Relaxed structures from a DFT study of Au on Si's site at the 90° Shockley partial in Si (Fd-3m)

They can include metastable forms and reference structures, such as a clean host or a free molecule. Learned potentials proposed many of the starting structures, and made any amorphous part.

The defect in the dipole's cell (AuSi575, charge -1), relaxed in r2SCAN:
576
Lattice="18.8602 -18.9094 0.0129 21.0645 18.9094 -0.0214 0 0 15.3992" pbc="T T T"
Si 19.632 -16.15 0.018
Si 21.821 -15.347 0.019
Si 15.05 -13.023 0.013
Si 21.735 -12.988 0.013
Si 17.273 -12.216 0.015
Si 23.921 -12.156 0.011
Si 10.545 -9.872 0.018
Si 17.256 -9.848 0.012
Si 23.904 -9.812 0.007
Si 19.483 -9.056 0.01
Si 19.524 -6.694 0.009
Si 8.26 -5.883 0.011
Si 15.071 -5.9 0.005
Si 21.755 -5.899 0.005
Si 28.359 -5.903 0.019
Si 34.837 -3.682 0.012
Si 28.438 -3.551 0.029
Si 15.173 -3.533 0.003
Si 21.872 -3.54 0.003
Si 3.68 -2.754 0.021
Si 17.447 -2.759 0.003
Si 17.745 -0.409 0.01
Si 1.08 0.396 0.031
Si 33.964 2.647 -0.004
Si 20.258 2.744 0.004
Si 7.336 2.792 0.001
Si 13.741 2.894 0.016
Si 22.506 3.542 0.004
Si 36.178 3.515 0.001
Si 15.95 3.603 0.005
Si 16.012 5.939 0.008
Si 22.614 5.901 0.003
Si 29.329 5.872 0.044
Si 31.591 6.636 0.004
Si 18.225 6.704 0.002
Si 24.857 6.682 0.007
Si 18.249 9.048 0.005
Si 24.889 9.048 0.004
Si 11.642 9.066 -0.012
Si 13.846 9.831 0.022
Si 20.456 9.846 -0.001
Si 27.123 9.837 0.016
Si 20.424 12.201 -0.002
Si 27.101 12.21 0.002
Si 16.034 12.906 0.002
Si 22.631 12.996 -0.004
Si 22.538 15.354 -0.006
Si 18.116 16.126 -0.006
Si 3.346 -0.395 0.082
Si 7.629 0.429 0.071
Si 29.279 3.497 0.061
Si 13.825 12.165 0.053
Si 30.641 -2.757 0.165
Si 13.348 0.611 0.262
Si 31.26 -0.511 0.755
Si 11.134 0.617 1.255
Si 33.409 -0.629 1.745
Si 11.722 -3.426 1.805
Si 10.574 2.868 1.759
Si 16.306 -16.155 1.936
Si 18.508 -15.351 1.942
Si 18.414 -12.993 1.937
Si 25.022 -12.956 1.922
Si 13.885 -12.267 1.937
Si 20.622 -12.199 1.935
Si 13.889 -9.872 1.929
Si 20.597 -9.843 1.932
Si 27.189 -9.813 1.905
Si 16.129 -9.068 1.938
Si 29.406 -9.087 1.924
Si 9.428 -9.041 1.945
Si 22.806 -9.04 1.932
Si 29.408 -6.766 1.929
Si 16.169 -6.691 1.94
Si 22.842 -6.689 1.929
Si 9.436 -6.637 1.931
Si 18.417 -5.909 1.935
Si 25.058 -5.901 1.922
Si 11.688 -5.826 1.869
Si 4.834 -3.529 1.95
Si 18.527 -3.545 1.937
Si 25.159 -3.549 1.922
Si 33.778 -2.924 1.949
Si 20.781 -2.753 1.924
Si 27.376 -2.773 1.948
Si 14.061 -2.703 1.907
Si 21.06 -0.401 1.907
Si 27.65 -0.417 1.877
Si 23.335 0.39 1.854
Si 37.704 0.394 1.911
Si 23.612 2.742 1.921
Si 4.07 2.763 1.934
Si 16.964 2.753 1.934
Si 32.713 3.36 1.923
Si 19.19 3.541 1.931
Si 25.898 3.495 1.921
Si 6.222 3.611 1.905
Si 12.708 3.73 1.92
Si 32.71 5.781 1.92
Si 19.295 5.896 1.928
Si 25.979 5.874 1.924
Si 12.731 6.038 1.929
Si 14.946 6.739 1.933
Si 21.518 6.696 1.927
Si 8.339 6.773 1.861
Si 14.952 9.066 1.943
Si 21.554 9.056 1.927
Si 28.255 9.051 1.948
Si 17.157 9.831 1.934
Si 23.778 9.849 1.926
Si 17.127 12.168 1.938
Si 23.755 12.214 1.924
Si 19.313 12.984 1.925
Si 25.978 13.015 1.927
Si 19.219 15.334 1.92
Si 21.401 16.143 1.919
Si 21.078 18.502 1.925
Si 31.598 -5.993 2.016
Si 7.059 -2.704 1.957
Si 14.53 -0.375 2.007
Si 4.477 0.417 2.001
Si 16.748 0.398 1.957
Si 30.358 2.653 2.017
Si 28.232 6.662 1.976
Si 31.586 -3.664 2.083
Si 6.79 -0.337 2.107
Si 29.84 0.342 2.363
Si 11.234 -0.342 3.463
Si 34.307 0.336 3.718
Si 9.464 3.686 3.694
Si 26.09 -9.064 3.837
Si 12.775 -9.036 3.847
Si 26.099 -6.736 3.847
Si 12.794 -6.635 3.824
Si 21.859 -3.548 3.847
Si 24.087 -2.755 3.842
Si 10.662 -2.649 3.754
Si 24.307 -0.4 3.818
Si 36.599 -0.419 3.806
Si 1.098 0.405 3.848
Si 26.528 0.371 3.764
Si 33.98 2.698 3.827
Si 13.681 2.782 3.826
Si 22.514 3.54 3.843
Si 36.203 3.526 3.837
Si 22.622 5.905 3.847
Si 9.447 6.011 3.763
Si 24.867 6.69 3.843
Si 24.906 9.066 3.846
Si 20.416 12.191 3.85
Si 22.621 12.987 3.847
Si 22.523 15.344 3.843
Si 18.12 16.14 3.846
Si 19.637 -16.146 3.869
Si 21.824 -15.342 3.87
Si 15.058 -13.017 3.858
Si 21.728 -12.991 3.862
Si 17.282 -12.217 3.861
Si 23.921 -12.192 3.856
Si 10.545 -9.875 3.863
Si 17.261 -9.852 3.858
Si 23.89 -9.849 3.854
Si 19.487 -9.062 3.857
Si 19.525 -6.701 3.855
Si 28.314 -6.03 3.85
Si 15.057 -5.873 3.863
Si 21.75 -5.904 3.853
Si 8.323 -5.801 3.865
Si 28.341 -3.721 3.859
Si 34.836 -3.633 3.894
Si 15.133 -3.496 3.868
Si 8.313 -3.386 3.855
Si 3.657 -2.761 3.865
Si 17.428 -2.746 3.863
Si 3.332 -0.402 3.871
Si 17.726 -0.396 3.917
Si 13.432 0.424 3.9
Si 19.998 0.392 3.864
Si 20.267 2.744 3.853
Si 26.984 2.703 3.875
Si 7.29 2.895 3.857
Si 15.898 3.551 3.855
Si 29.346 5.83 3.917
Si 15.989 5.902 3.856
Si 31.603 6.628 3.853
Si 18.207 6.678 3.853
Si 11.639 6.776 3.85
Si 18.24 9.026 3.853
Si 11.638 9.096 3.856
Si 13.856 9.819 3.875
Si 20.445 9.835 3.852
Si 27.142 9.879 3.86
Si 13.843 12.142 3.904
Si 27.143 12.266 3.851
Si 16.03 12.938 3.87
Si 30.473 -2.854 4.022
Si 29.32 3.432 3.971
Si 7.701 0.605 4.123
Si 29.895 -0.608 4.556
Si 9.906 0.608 5.123
Si 27.684 -0.608 5.531
Si 10.441 2.853 5.627
Si 11.714 -3.436 5.739
Si 33.431 -0.435 5.726
Si 37.713 0.395 5.723
Si 8.353 6.751 5.713
Si 16.292 -16.158 5.791
Si 18.5 -15.359 5.795
Si 18.407 -13 5.791
Si 25.018 -12.942 5.796
Si 13.935 -12.212 5.785
Si 20.616 -12.209 5.789
Si 20.586 -9.853 5.786
Si 13.913 -9.836 5.771
Si 27.194 -9.825 5.758
Si 16.149 -9.052 5.782
Si 22.794 -9.059 5.779
Si 29.4 -9.062 5.792
Si 9.428 -9.049 5.79
Si 16.183 -6.684 5.778
Si 22.82 -6.713 5.78
Si 29.401 -6.739 5.798
Si 9.435 -6.647 5.786
Si 31.607 -6 5.838
Si 18.428 -5.908 5.78
Si 25.03 -5.941 5.773
Si 11.683 -5.834 5.764
Si 25.095 -3.606 5.775
Si 4.818 -3.542 5.783
Si 18.538 -3.549 5.777
Si 27.302 -2.893 5.765
Si 20.789 -2.753 5.775
Si 33.713 -2.801 5.785
Si 7.03 -2.706 5.772
Si 14.023 -2.698 5.817
Si 21.063 -0.403 5.783
Si 4.315 0.41 5.824
Si 16.594 0.404 5.844
Si 23.297 0.405 5.759
Si 16.949 2.747 5.783
Si 4.071 2.774 5.784
Si 23.593 2.755 5.776
Si 19.184 3.531 5.774
Si 25.866 3.532 5.773
Si 32.855 3.502 5.788
Si 6.229 3.632 5.801
Si 12.655 3.584 5.753
Si 12.699 5.93 5.761
Si 19.293 5.888 5.776
Si 25.965 5.899 5.776
Si 32.778 5.876 5.776
Si 14.913 6.692 5.782
Si 21.517 6.687 5.772
Si 28.22 6.678 5.806
Si 14.937 9.031 5.795
Si 21.553 9.047 5.773
Si 28.252 9.061 5.786
Si 17.148 9.804 5.778
Si 23.777 9.838 5.772
Si 17.129 12.143 5.777
Si 23.75 12.203 5.769
Si 19.31 12.983 5.773
Si 25.969 13.006 5.772
Si 19.226 15.34 5.771
Si 21.41 16.147 5.771
Si 21.112 18.511 5.754
Si 31.583 -3.678 5.889
Si 6.525 -0.371 5.884
Si 14.269 -0.336 5.946
Si 30.627 2.684 5.884
Si 31.246 0.375 6.166
Si 9.814 -0.373 7.309
Si 26.741 0.342 7.523
Si 10.411 -2.681 7.596
Si 24.435 -0.404 7.631
Si 34.512 0.361 7.627
Si 9.46 3.678 7.587
Si 9.438 6.001 7.64
Si 19.631 -16.15 7.724
Si 21.82 -15.348 7.722
Si 15.063 -13.004 7.719
Si 21.732 -12.99 7.715
Si 17.285 -12.207 7.719
Si 23.918 -12.16 7.712
Si 10.547 -9.869 7.718
Si 17.259 -9.841 7.714
Si 23.898 -9.818 7.708
Si 12.783 -9.057 7.699
Si 19.486 -9.054 7.712
Si 26.106 -9.035 7.684
Si 12.816 -6.671 7.676
Si 19.522 -6.693 7.711
Si 26.132 -6.695 7.698
Si 8.26 -5.882 7.71
Si 15.073 -5.899 7.706
Si 21.751 -5.902 7.707
Si 28.345 -5.928 7.719
Si 28.392 -3.582 7.724
Si 34.819 -3.642 7.682
Si 8.188 -3.509 7.699
Si 15.173 -3.533 7.704
Si 21.859 -3.543 7.707
Si 3.682 -2.751 7.723
Si 17.449 -2.759 7.704
Si 24.093 -2.75 7.697
Si 17.745 -0.409 7.713
Si 36.725 -0.415 7.672
Si 1.083 0.398 7.741
Si 19.986 0.393 7.695
Si 20.255 2.743 7.703
Si 27.011 2.702 7.66
Si 34.003 2.697 7.723
Si 7.335 2.793 7.701
Si 13.74 2.893 7.715
Si 29.32 3.449 7.733
Si 22.501 3.543 7.7
Si 36.214 3.539 7.711
Si 15.949 3.603 7.706
Si 29.349 5.843 7.714
Si 16.012 5.938 7.708
Si 22.612 5.902 7.701
Si 31.604 6.638 7.702
Si 11.643 6.742 7.681
Si 18.225 6.699 7.701
Si 24.854 6.684 7.701
Si 18.251 9.041 7.702
Si 11.642 9.065 7.689
Si 24.889 9.051 7.701
Si 13.851 9.82 7.72
Si 20.456 9.846 7.698
Si 27.121 9.843 7.709
Si 13.833 12.151 7.749
Si 20.425 12.201 7.698
Si 27.1 12.215 7.699
Si 16.028 12.931 7.687
Si 22.632 12.996 7.696
Si 22.541 15.355 7.696
Si 18.112 16.13 7.69
Si 30.608 -2.858 7.85
Si 3.348 -0.393 7.787
Si 7.629 0.43 7.772
Si 13.35 0.61 7.962
Si 31.152 -0.61 8.332
Si 11.135 0.616 8.954
Si 33.337 -0.621 9.386
Si 11.723 -3.426 9.506
Si 27.594 -0.417 9.548
Si 10.575 2.867 9.459
Si 18.412 -12.995 9.643
Si 25.021 -12.956 9.623
Si 13.885 -12.266 9.643
Si 20.621 -12.2 9.639
Si 13.888 -9.872 9.632
Si 20.596 -9.844 9.634
Si 27.187 -9.815 9.606
Si 16.129 -9.069 9.641
Si 29.404 -9.09 9.625
Si 9.428 -9.043 9.644
Si 22.805 -9.041 9.634
Si 29.406 -6.77 9.631
Si 16.169 -6.691 9.642
Si 22.84 -6.69 9.631
Si 9.436 -6.638 9.631
Si 18.417 -5.91 9.638
Si 25.056 -5.903 9.623
Si 11.688 -5.826 9.57
Si 25.154 -3.551 9.624
Si 18.526 -3.546 9.641
Si 33.761 -2.913 9.623
Si 20.78 -2.753 9.632
Si 14.061 -2.703 9.608
Si 21.057 -0.401 9.617
Si 23.33 0.39 9.571
Si 37.695 0.392 9.631
Si 23.609 2.743 9.611
Si 4.071 2.763 9.636
Si 16.964 2.753 9.635
Si 32.714 3.366 9.642
Si 19.19 3.54 9.631
Si 25.893 3.5 9.604
Si 6.223 3.61 9.606
Si 12.708 3.73 9.62
Si 32.709 5.786 9.627
Si 19.295 5.894 9.628
Si 25.977 5.877 9.614
Si 12.731 6.037 9.629
Si 14.946 6.738 9.634
Si 21.518 6.695 9.626
Si 28.234 6.655 9.646
Si 8.339 6.771 9.562
Si 28.257 9.046 9.629
Si 14.952 9.066 9.645
Si 21.555 9.055 9.626
Si 17.157 9.83 9.623
Si 23.778 9.848 9.625
Si 17.126 12.167 9.618
Si 23.756 12.213 9.624
Si 19.312 12.984 9.622
Si 25.978 13.014 9.627
Si 19.216 15.335 9.616
Si 21.399 16.143 9.618
Si 21.073 18.501 9.633
Si 16.303 -16.157 9.655
Si 18.507 -15.352 9.651
Si 31.604 -6.022 9.71
Si 4.835 -3.53 9.65
Si 27.371 -2.775 9.65
Si 7.06 -2.704 9.657
Si 14.532 -0.375 9.709
Si 4.48 0.417 9.704
Si 16.75 0.398 9.66
Si 30.35 2.674 9.721
Si 31.591 -3.704 9.774
Si 6.793 -0.337 9.808
Si 29.779 0.366 9.914
Si 11.234 -0.342 11.162
Si 34.2 0.274 11.446
Si 9.465 3.685 11.394
Si 26.096 -9.054 11.538
Si 12.77 -9.04 11.549
Si 26.113 -6.721 11.547
Si 12.793 -6.638 11.526
Si 24.096 -2.752 11.548
Si 10.661 -2.649 11.454
Si 24.333 -0.4 11.527
Si 36.541 -0.431 11.5
Si 1.1 0.403 11.55
Si 26.563 0.375 11.481
Si 13.682 2.782 11.527
Si 22.518 3.54 11.542
Si 36.164 3.499 11.548
Si 22.625 5.904 11.546
Si 9.447 6.01 11.463
Si 24.869 6.688 11.541
Si 18.239 9.03 11.549
Si 24.907 9.063 11.544
Si 20.415 12.19 11.548
Si 27.144 12.258 11.546
Si 16.032 12.919 11.549
Si 22.621 12.985 11.547
Si 22.52 15.342 11.542
Si 18.115 16.137 11.54
Si 19.639 -16.147 11.573
Si 21.826 -15.341 11.572
Si 15.041 -13.038 11.565
Si 21.731 -12.989 11.563
Si 17.268 -12.229 11.565
Si 23.924 -12.188 11.557
Si 10.542 -9.879 11.565
Si 17.255 -9.861 11.561
Si 23.896 -9.842 11.555
Si 19.483 -9.066 11.559
Si 19.525 -6.704 11.557
Si 28.328 -6.005 11.551
Si 15.055 -5.875 11.564
Si 21.752 -5.903 11.555
Si 8.323 -5.803 11.565
Si 28.384 -3.688 11.556
Si 34.842 -3.661 11.558
Si 15.132 -3.497 11.57
Si 21.866 -3.548 11.552
Si 8.312 -3.388 11.555
Si 3.655 -2.764 11.565
Si 17.426 -2.746 11.566
Si 3.333 -0.404 11.571
Si 17.727 -0.396 11.621
Si 13.431 0.424 11.6
Si 20 0.392 11.573
Si 20.269 2.745 11.553
Si 26.964 2.72 11.559
Si 33.93 2.652 11.56
Si 7.292 2.894 11.557
Si 15.899 3.552 11.556
Si 15.99 5.904 11.558
Si 29.327 5.851 11.594
Si 31.591 6.624 11.558
Si 18.207 6.681 11.551
Si 11.639 6.775 11.551
Si 11.637 9.094 11.557
Si 13.854 9.819 11.579
Si 20.445 9.834 11.551
Si 27.145 9.869 11.553
Si 13.839 12.142 11.613
Si 30.528 -2.815 11.69
Si 29.269 3.471 11.661
Si 7.703 0.604 11.824
Si 30.062 -0.513 12.077
Si 9.907 0.608 12.823
Si 27.828 -0.572 13.204
Si 10.442 2.853 13.327
Si 11.712 -3.437 13.439
Si 33.353 -0.618 13.447
Si 37.69 0.382 13.408
Si 8.353 6.753 13.413
Si 21.098 18.507 13.445
Si 16.282 -16.169 13.49
Si 18.491 -15.363 13.493
Si 18.404 -13.004 13.491
Si 25.02 -12.941 13.495
Si 13.902 -12.243 13.487
Si 20.615 -12.208 13.489
Si 13.899 -9.857 13.472
Si 20.59 -9.85 13.486
Si 27.195 -9.823 13.458
Si 9.426 -9.05 13.491
Si 16.137 -9.064 13.482
Si 22.8 -9.051 13.479
Si 29.399 -9.057 13.491
Si 16.178 -6.693 13.478
Si 22.835 -6.702 13.48
Si 29.401 -6.735 13.499
Si 9.433 -6.648 13.486
Si 31.597 -5.977 13.543
Si 18.425 -5.912 13.48
Si 25.049 -5.92 13.473
Si 11.681 -5.835 13.464
Si 18.539 -3.552 13.478
Si 25.139 -3.58 13.473
Si 4.818 -3.548 13.481
Si 33.767 -2.904 13.485
Si 20.791 -2.753 13.477
Si 27.357 -2.848 13.464
Si 7.028 -2.707 13.471
Si 14.021 -2.698 13.517
Si 21.078 -0.404 13.488
Si 4.317 0.409 13.523
Si 16.591 0.404 13.544
Si 23.321 0.401 13.469
Si 16.952 2.747 13.483
Si 4.075 2.774 13.483
Si 23.595 2.754 13.477
Si 32.738 3.424 13.496
Si 19.187 3.535 13.475
Si 25.863 3.533 13.477
Si 6.231 3.632 13.5
Si 12.655 3.584 13.453
Si 32.739 5.824 13.48
Si 12.7 5.93 13.461
Si 19.294 5.893 13.475
Si 25.964 5.899 13.477
Si 14.912 6.695 13.483
Si 21.52 6.687 13.472
Si 28.216 6.679 13.508
Si 14.935 9.035 13.498
Si 21.554 9.047 13.473
Si 28.249 9.059 13.486
Si 17.147 9.805 13.476
Si 23.779 9.836 13.472
Si 17.126 12.143 13.473
Si 23.75 12.2 13.469
Si 19.309 12.98 13.472
Si 25.97 12.998 13.47
Si 19.219 15.335 13.468
Si 21.404 16.145 13.468
Si 31.585 -3.648 13.597
Si 6.526 -0.373 13.583
Si 14.267 -0.336 13.646
Si 30.427 2.663 13.59
Au 31.221 0.423 13.916
Si 9.813 -0.373 15.009
Si 26.829 0.344 15.22
Si 10.41 -2.681 15.296
Si 24.491 -0.401 15.331
Si 34.477 0.304 15.292
Si 9.461 3.678 15.286
Si 9.438 6.001 15.339
Si 12.78 -9.059 15.398
Si 26.112 -9.024 15.383
Si 12.815 -6.672 15.374
Si 26.146 -6.681 15.397
Si 8.187 -3.509 15.398
Si 24.111 -2.743 15.392
Si 36.71 -0.423 15.36
Si 19.985 0.394 15.39
Si 27.004 2.712 15.374
Si 11.642 6.744 15.38
